Relaxed point defects in Pt3PbSn5 (Imm2)

Each is one defect in a periodic cell, named by the atoms that it adds and removes. Nearby atoms may have rearranged, and its site needn't be the most stable one. Unless it was free, the lattice is the bulk crystal's, which may come from another functional.

One interstitial H atom (HPb4Pt12Sn20), relaxed in r2SCAN with the lattice free:
37
Lattice="-0.0001 14.0383 -6.6791 -4.5832 -13.9938 0.0941 0.0004 27.9878 -0.1878" pbc="T T T"
Pt -4.573 14.08 -6.631
Pt -4.567 0.087 -6.537
Sn -2.278 9.681 -5.455
Sn -2.278 23.36 -5.322
Sn -0.033 25.734 -5.278
Sn -4.523 -2.253 -5.09
Sn -2.278 14.038 -5.051
Sn -4.569 16.387 -5.12
Sn -2.278 18.693 -5.119
Pb -4.571 21.05 -5.112
Sn -2.278 28.045 -5.141
Sn -4.57 2.394 -5.026
Sn -2.278 4.66 -5.011
Pb -4.568 7.057 -5.018
H -2.278 8.131 -4.222
Pt -2.278 25.595 -3.669
Pt -2.278 11.611 -3.573
Pt -2.278 16.422 -3.531
Pt -2.278 2.4 -3.416
Pt -2.278 20.911 -3.362
Pt -2.278 6.819 -3.163
Sn -2.278 23.328 -2.083
Sn -2.278 9.358 -1.904
Sn -4.564 11.686 -1.894
Sn -4.575 -2.307 -1.8
Pb -2.278 13.999 -1.804
Sn -4.562 16.313 -1.837
Sn -2.278 18.616 -1.821
Sn -0.001 20.945 -1.754
Pb -2.278 -0.008 -1.703
Sn -4.577 2.319 -1.743
Sn -2.278 4.559 -1.679
Sn -4.555 -7.043 -1.566
Pt -4.558 9.44 -0.303
Pt -4.581 -4.554 -0.209
Pt -4.579 4.567 -0.111
Pt -4.56 -9.427 -0.017
